Relaxed structures from a DFT study of Ta(CH3O)4 adsorbed on Si-terminated TaSi2(10-12)

They can include metastable forms and reference structures, such as a clean host or a free molecule. Learned potentials proposed many of the starting structures, and made any amorphous part.

A slab (C4H12O4Si60Ta28), relaxed in rev-vdW-DF2 with the first 45 atoms held:
108
Lattice="14.3049 0 0 -4.6427 10.6756 0 0 0 25" pbc="T T F"
Si 10.787 1.638 6
Si 6.519 2.264 6.038
Si -0.298 5.197 6
Si 9.74 5.822 6.038
Si 2.923 8.755 6
Si -1.344 9.381 6.038
Si 13.721 0.529 6.488
Si 2.636 4.087 6.488
Si 5.857 7.646 6.488
Ta 8.317 0.564 6.88
Si 4.068 1.101 6.86
Ta 11.538 4.123 6.88
Si 7.289 4.66 6.86
Ta 0.454 7.681 6.88
Si 10.509 8.218 6.86
Ta 0.257 3.004 7.31
Ta 3.478 6.563 7.31
Ta 6.698 10.121 7.31
Ta 1.67 0.107 7.74
Ta 4.891 3.665 7.74
Ta 8.112 7.224 7.74
Si 9.069 3.049 7.759
Si -2.015 6.607 7.759
Si 1.205 10.166 7.759
Si 12.182 1.921 8.132
Si 1.098 5.48 8.132
Si 4.319 9.038 8.132
Si 6.761 2.045 8.581
Si 2.493 2.671 8.62
Si 9.981 5.604 8.581
Si 5.714 6.229 8.62
Si -1.103 9.162 8.581
Si 8.935 9.788 8.62
Si 9.695 0.936 9.069
Si -1.389 4.494 9.069
Si 1.831 8.053 9.069
Si 0.042 1.508 9.442
Si 3.263 5.067 9.442
Si 6.483 8.625 9.442
Ta 4.291 0.971 9.461
Ta 7.512 4.53 9.461
Ta 10.733 8.088 9.461
Ta 10.536 3.411 9.891
Ta -0.548 6.97 9.891
Ta 2.672 10.528 9.891
Ta 11.948 0.51 10.297
Si 5.08 3.444 10.349
Ta 0.848 4.078 10.296
Si 8.267 6.994 10.312
Ta 4.095 7.625 10.325
Si -2.825 10.545 10.313
Si 8.159 2.335 10.72
Si 11.397 5.878 10.686
Si 0.315 9.443 10.698
Si 2.656 2.425 11.168
Si 12.774 3.073 11.16
Si 5.957 5.998 11.221
Si 1.707 6.654 11.175
Si 4.909 10.194 11.166
Si 9.15 9.571 11.251
Si 8.849 4.896 11.732
Si -2.201 8.466 11.716
Si 5.643 1.364 11.771
Ta 0.278 1.4 12.023
Ta 6.742 8.534 12.012
Ta 3.492 4.935 12.064
Si -0.73 5.477 12.149
Si 10.416 1.899 12.19
Si 2.549 9.007 12.221
Ta 3.313 0.204 12.394
Ta 9.779 7.34 12.383
Ta 6.509 3.822 12.555
Ta 7.921 0.89 12.835
Ta 11.133 4.465 12.821
Ta 0.072 8.002 12.819
Si 12.222 0.258 12.942
Si 1.046 3.86 12.917
Si 4.415 7.387 12.945
Si 3.932 2.604 13.162
Si 7.405 6.295 13.223
Si -3.709 9.774 13.231
Si 12.766 2.645 13.56
Si 8.925 3.269 13.596
Si -2.196 6.856 13.626
Si 4.908 9.755 13.569
Si 1.028 10.359 13.636
Si 1.669 6.148 13.685
O 5.94 3.74 14.745
Ta 4.367 4.986 14.815
O 2.467 5.976 15.255
H 2.179 2.188 15.727
H 6.947 2.211 15.707
H 6.602 7.805 15.733
C 6.598 3.235 15.91
O 5.226 6.275 15.902
O 3.565 3.697 15.971
H 7.464 3.878 16.145
H 1.497 3.791 16.155
H 4.948 8.301 16.217
C 2.339 3.098 16.331
C 5.721 7.521 16.332
H 2.496 7.78 16.307
C 2.124 6.75 16.422
H 1.03 6.77 16.53
H 5.887 3.23 16.749
H 2.587 6.272 17.295
H 2.374 2.824 17.397
H 6.009 7.449 17.392

A slab (C4H12O4Si60Ta28), relaxed in rev-vdW-DF2 with the first 45 atoms held:
108
Lattice="14.3049 0 0 -4.6427 10.6756 0 0 0 25" pbc="T T F"
Si 10.787 1.638 6
Si 6.519 2.264 6.038
Si -0.298 5.197 6
Si 9.74 5.822 6.038
Si 2.923 8.755 6
Si -1.344 9.381 6.038
Si 13.721 0.529 6.488
Si 2.636 4.087 6.488
Si 5.857 7.646 6.488
Ta 8.317 0.564 6.88
Si 4.068 1.101 6.86
Ta 11.538 4.123 6.88
Si 7.289 4.66 6.86
Ta 0.454 7.681 6.88
Si 10.509 8.218 6.86
Ta 0.257 3.004 7.31
Ta 3.478 6.563 7.31
Ta 6.698 10.121 7.31
Ta 1.67 0.107 7.74
Ta 4.891 3.665 7.74
Ta 8.112 7.224 7.74
Si 9.069 3.049 7.759
Si -2.015 6.607 7.759
Si 1.205 10.166 7.759
Si 12.182 1.921 8.132
Si 1.098 5.48 8.132
Si 4.319 9.038 8.132
Si 6.761 2.045 8.581
Si 2.493 2.671 8.62
Si 9.981 5.604 8.581
Si 5.714 6.229 8.62
Si -1.103 9.162 8.581
Si 8.935 9.788 8.62
Si 9.695 0.936 9.069
Si -1.389 4.494 9.069
Si 1.831 8.053 9.069
Si 0.042 1.508 9.442
Si 3.263 5.067 9.442
Si 6.483 8.625 9.442
Ta 4.291 0.971 9.461
Ta 7.512 4.53 9.461
Ta 10.733 8.088 9.461
Ta 10.536 3.411 9.891
Ta -0.548 6.97 9.891
Ta 2.672 10.528 9.891
Ta 11.951 0.511 10.301
Si 5.041 3.447 10.308
Ta 0.863 4.072 10.301
Si 8.271 7.002 10.313
Ta 4.088 7.636 10.303
Si -2.818 10.557 10.315
Si 8.176 2.335 10.68
Si 11.396 5.882 10.7
Si 0.314 9.438 10.696
Si 4.929 10.206 11.138
Si 12.777 3.083 11.17
Si 1.69 6.638 11.173
Si 2.7 2.458 11.253
Si 5.92 6.021 11.265
Si 9.143 9.576 11.265
Si 5.649 1.373 11.713
Si 8.868 4.921 11.719
Si -2.217 8.479 11.719
Ta 0.285 1.406 12.029
Ta 3.505 4.964 12.024
Ta 6.722 8.524 12.027
Si 10.4 1.923 12.188
Si -0.684 5.48 12.213
Si 2.54 9.015 12.193
Ta 3.327 0.235 12.394
Ta 6.546 3.791 12.371
Ta 9.765 7.347 12.388
Ta 7.932 0.9 12.826
Ta 11.125 4.465 12.846
Ta 0.048 8.022 12.841
Si 12.191 0.277 12.938
Si 1.126 3.818 12.942
Si 4.336 7.388 12.924
Si 4.138 2.669 13.235
Si 7.378 6.216 13.245
Si -3.713 9.783 13.246
Si 12.777 2.657 13.568
Si 8.869 3.263 13.631
Si 1.672 6.192 13.577
Si -2.222 6.868 13.622
Si 4.936 9.742 13.615
Si 1.019 10.403 13.569
O 5.027 9.686 15.348
Ta 8.033 0.547 15.682
H 5.98 3.55 15.668
H 6.341 8.136 15.786
H 4.605 7.807 16.149
C 5.404 8.564 16.17
H 11.389 0.689 16.272
O 6.732 1.74 16.28
H 11.25 2.475 16.326
O 2.553 9.649 16.343
H 0.806 8.559 16.412
O 9.476 1.451 16.498
C 6.243 3.018 16.6
C 10.861 1.534 16.747
C 1.371 9.273 17.033
H 7.02 3.592 17.134
H 5.345 2.926 17.23
H 5.546 8.928 17.197
H 0.74 10.154 17.235
H 11.043 1.519 17.833
H 1.644 8.787 17.982

A slab (C4H12O4Si60Ta28), relaxed in rev-vdW-DF2 with the first 45 atoms held:
108
Lattice="14.3049 0 0 -4.6427 10.6756 0 0 0 25" pbc="T T F"
Si 10.787 1.638 6
Si 6.519 2.264 6.038
Si -0.298 5.197 6
Si 9.74 5.822 6.038
Si 2.923 8.755 6
Si -1.344 9.381 6.038
Si 13.721 0.529 6.488
Si 2.636 4.087 6.488
Si 5.857 7.646 6.488
Ta 8.317 0.564 6.88
Si 4.068 1.101 6.86
Ta 11.538 4.123 6.88
Si 7.289 4.66 6.86
Ta 0.454 7.681 6.88
Si 10.509 8.218 6.86
Ta 0.257 3.004 7.31
Ta 3.478 6.563 7.31
Ta 6.698 10.121 7.31
Ta 1.67 0.107 7.74
Ta 4.891 3.665 7.74
Ta 8.112 7.224 7.74
Si 9.069 3.049 7.759
Si -2.015 6.607 7.759
Si 1.205 10.166 7.759
Si 12.182 1.921 8.132
Si 1.098 5.48 8.132
Si 4.319 9.038 8.132
Si 6.761 2.045 8.581
Si 2.493 2.671 8.62
Si 9.981 5.604 8.581
Si 5.714 6.229 8.62
Si -1.103 9.162 8.581
Si 8.935 9.788 8.62
Si 9.695 0.936 9.069
Si -1.389 4.494 9.069
Si 1.831 8.053 9.069
Si 0.042 1.508 9.442
Si 3.263 5.067 9.442
Si 6.483 8.625 9.442
Ta 4.291 0.971 9.461
Ta 7.512 4.53 9.461
Ta 10.733 8.088 9.461
Ta 10.536 3.411 9.891
Ta -0.548 6.97 9.891
Ta 2.672 10.528 9.891
Ta 11.962 0.504 10.348
Si 5.045 3.426 10.31
Ta 0.865 4.067 10.293
Ta 4.066 7.638 10.292
Si -2.813 10.554 10.314
Si 8.308 7.013 10.359
Si 8.182 2.317 10.71
Si 11.381 5.892 10.722
Si 0.31 9.437 10.689
Si 12.766 3.079 11.161
Si 5.863 6.005 11.198
Si 1.695 6.632 11.156
Si 9.199 9.557 11.19
Si 4.914 10.224 11.183
Si 2.715 2.455 11.257
Si 5.671 1.339 11.732
Si 8.879 4.91 11.754
Si -2.252 8.462 11.758
Ta 0.303 1.434 12.007
Ta 3.506 4.959 12.027
Ta 6.723 8.53 11.976
Si 2.493 9.036 12.142
Si -0.66 5.457 12.176
Si 10.412 1.894 12.251
Ta 3.334 0.219 12.396
Ta 6.534 3.764 12.377
Ta 9.713 7.39 12.583
Ta 7.956 0.867 12.842
Ta 11.14 4.453 12.844
Ta 0.046 8.022 12.821
Si 1.139 3.828 12.934
Si 4.274 7.423 12.914
Si 12.323 0.273 13.001
Si 4.172 2.66 13.232
Si 7.153 6.237 13.223
Si -3.754 9.894 13.234
Si 12.817 2.685 13.563
Si 8.86 3.277 13.643
Si 1.697 6.214 13.558
Si -2.15 6.798 13.584
Si 1.031 10.405 13.633
Si 4.959 9.637 13.704
Ta 7.738 8.753 14.644
O 9.264 7.435 14.829
O 6.758 6.797 14.878
O 5.791 9.357 15.307
H 0.103 0.834 15.827
H -3.404 8.278 15.812
H 6.192 5.096 15.914
C 10.162 7.466 15.941
H 10.686 6.5 15.995
O 8.473 9.906 15.974
C 6.851 5.965 16.056
H 10.213 0.567 16.192
H 12.713 1.25 16.239
H 7.885 5.622 16.208
C 13.521 0.514 16.4
C 5.458 10.178 16.45
H 4.415 9.978 16.731
H 6.509 6.558 16.916
H 9.593 7.638 16.869
H 6.135 9.914 17.273
H 13.775 0.476 17.471

A slab (C4H12O4Si60Ta28), relaxed in rev-vdW-DF2 with the first 45 atoms held:
108
Lattice="14.3049 0 0 -4.6427 10.6756 0 0 0 25" pbc="T T F"
Si 10.787 1.638 6
Si 6.519 2.264 6.038
Si -0.298 5.197 6
Si 9.74 5.822 6.038
Si 2.923 8.755 6
Si -1.344 9.381 6.038
Si 13.721 0.529 6.488
Si 2.636 4.087 6.488
Si 5.857 7.646 6.488
Ta 8.317 0.564 6.88
Si 4.068 1.101 6.86
Ta 11.538 4.123 6.88
Si 7.289 4.66 6.86
Ta 0.454 7.681 6.88
Si 10.509 8.218 6.86
Ta 0.257 3.004 7.31
Ta 3.478 6.563 7.31
Ta 6.698 10.121 7.31
Ta 1.67 0.107 7.74
Ta 4.891 3.665 7.74
Ta 8.112 7.224 7.74
Si 9.069 3.049 7.759
Si -2.015 6.607 7.759
Si 1.205 10.166 7.759
Si 12.182 1.921 8.132
Si 1.098 5.48 8.132
Si 4.319 9.038 8.132
Si 6.761 2.045 8.581
Si 2.493 2.671 8.62
Si 9.981 5.604 8.581
Si 5.714 6.229 8.62
Si -1.103 9.162 8.581
Si 8.935 9.788 8.62
Si 9.695 0.936 9.069
Si -1.389 4.494 9.069
Si 1.831 8.053 9.069
Si 0.042 1.508 9.442
Si 3.263 5.067 9.442
Si 6.483 8.625 9.442
Ta 4.291 0.971 9.461
Ta 7.512 4.53 9.461
Ta 10.733 8.088 9.461
Ta 10.536 3.411 9.891
Ta -0.548 6.97 9.891
Ta 2.672 10.528 9.891
Ta 11.95 0.511 10.299
Si 5.04 3.445 10.308
Ta 0.863 4.074 10.302
Si 8.272 7.003 10.312
Ta 4.088 7.638 10.304
Si -2.817 10.558 10.316
Si 8.177 2.331 10.68
Si 11.397 5.883 10.699
Si 0.315 9.439 10.7
Si 4.928 10.203 11.133
Si 12.777 3.084 11.174
Si 1.691 6.642 11.174
Si 2.699 2.456 11.252
Si 5.917 6.022 11.267
Si 9.143 9.575 11.262
Si 5.651 1.37 11.715
Si 8.871 4.924 11.712
Si -2.216 8.479 11.719
Ta 0.282 1.405 12.031
Ta 3.505 4.964 12.023
Ta 6.724 8.524 12.023
Si 10.403 1.922 12.184
Si -0.684 5.482 12.212
Si 2.533 9.019 12.204
Ta 3.33 0.234 12.394
Ta 6.548 3.792 12.366
Ta 9.766 7.347 12.387
Ta 7.935 0.903 12.833
Ta 11.124 4.466 12.845
Ta 0.048 8.026 12.844
Si 12.187 0.282 12.933
Si 1.127 3.814 12.943
Si 4.34 7.397 12.928
Si 4.138 2.67 13.232
Si 7.382 6.214 13.242
Si -3.713 9.782 13.245
Si 12.767 2.653 13.578
Si 8.87 3.266 13.619
Si 1.661 6.183 13.573
Si -2.222 6.869 13.623
Si 4.985 9.777 13.607
Si 1.024 10.417 13.598
O 5.117 9.727 15.332
Ta 8.237 0.692 15.696
H 6.248 3.774 15.652
H 6.694 8.419 15.681
C 6.253 9.327 16.12
H 6.996 10.139 16.13
H 3.481 7.999 16.236
O 7.1 2.024 16.311
O 9.83 1.468 16.391
H 10.87 3.246 16.382
H 1.701 8.095 16.397
H 5.152 2.642 16.516
C 6.171 3.06 16.491
O 2.68 9.9 16.458
C 2.654 8.519 16.748
C 10.224 2.657 17.053
H 5.907 9.125 17.143
H 9.346 3.267 17.325
H 6.378 3.585 17.437
H 2.739 8.369 17.836
H 10.787 2.396 17.962

A slab (C4H12O4Si60Ta28), relaxed in rev-vdW-DF2 with the first 45 atoms held:
108
Lattice="14.3049 0 0 -4.6427 10.6756 0 0 0 25" pbc="T T F"
Si 10.787 1.638 6
Si 6.519 2.264 6.038
Si -0.298 5.197 6
Si 9.74 5.822 6.038
Si 2.923 8.755 6
Si -1.344 9.381 6.038
Si 13.721 0.529 6.488
Si 2.636 4.087 6.488
Si 5.857 7.646 6.488
Ta 8.317 0.564 6.88
Si 4.068 1.101 6.86
Ta 11.538 4.123 6.88
Si 7.289 4.66 6.86
Ta 0.454 7.681 6.88
Si 10.509 8.218 6.86
Ta 0.257 3.004 7.31
Ta 3.478 6.563 7.31
Ta 6.698 10.121 7.31
Ta 1.67 0.107 7.74
Ta 4.891 3.665 7.74
Ta 8.112 7.224 7.74
Si 9.069 3.049 7.759
Si -2.015 6.607 7.759
Si 1.205 10.166 7.759
Si 12.182 1.921 8.132
Si 1.098 5.48 8.132
Si 4.319 9.038 8.132
Si 6.761 2.045 8.581
Si 2.493 2.671 8.62
Si 9.981 5.604 8.581
Si 5.714 6.229 8.62
Si -1.103 9.162 8.581
Si 8.935 9.788 8.62
Si 9.695 0.936 9.069
Si -1.389 4.494 9.069
Si 1.831 8.053 9.069
Si 0.042 1.508 9.442
Si 3.263 5.067 9.442
Si 6.483 8.625 9.442
Ta 4.291 0.971 9.461
Ta 7.512 4.53 9.461
Ta 10.733 8.088 9.461
Ta 10.536 3.411 9.891
Ta -0.548 6.97 9.891
Ta 2.672 10.528 9.891
Ta 11.948 0.51 10.297
Si 5.08 3.444 10.349
Ta 0.848 4.078 10.296
Si 8.267 6.994 10.312
Ta 4.095 7.625 10.325
Si -2.825 10.545 10.313
Si 8.159 2.335 10.72
Si 11.397 5.878 10.686
Si 0.315 9.443 10.697
Si 2.656 2.425 11.168
Si 12.774 3.073 11.16
Si 5.957 5.998 11.222
Si 1.707 6.654 11.175
Si 4.909 10.194 11.166
Si 9.15 9.571 11.251
Si 8.849 4.896 11.732
Si -2.201 8.466 11.716
Si 5.643 1.364 11.771
Ta 0.278 1.4 12.023
Ta 6.742 8.534 12.012
Ta 3.492 4.935 12.064
Si -0.73 5.477 12.149
Si 10.416 1.899 12.19
Si 2.549 9.007 12.221
Ta 3.313 0.204 12.394
Ta 9.779 7.34 12.383
Ta 6.509 3.822 12.555
Ta 7.921 0.89 12.835
Ta 11.133 4.465 12.821
Ta 0.072 8.002 12.819
Si 12.222 0.258 12.942
Si 1.046 3.86 12.916
Si 4.415 7.387 12.945
Si 3.932 2.604 13.162
Si 7.406 6.295 13.222
Si -3.709 9.774 13.23
Si 12.766 2.644 13.56
Si 8.925 3.269 13.596
Si -2.196 6.856 13.626
Si 4.908 9.755 13.569
Si 1.028 10.36 13.636
Si 1.669 6.148 13.685
O 5.941 3.744 14.745
Ta 4.365 4.987 14.815
O 2.466 5.976 15.256
H 2.18 2.188 15.726
H 6.951 2.221 15.712
H 6.599 7.808 15.731
C 6.602 3.246 15.911
O 5.224 6.276 15.901
O 3.565 3.697 15.971
H 7.468 3.891 16.14
H 1.496 3.79 16.154
H 4.945 8.302 16.216
C 2.339 3.098 16.331
C 5.719 7.523 16.331
H 2.494 7.78 16.307
C 2.122 6.75 16.422
H 1.028 6.769 16.53
H 5.893 3.245 16.752
H 2.584 6.272 17.295
H 2.373 2.824 17.396
H 6.009 7.451 17.391
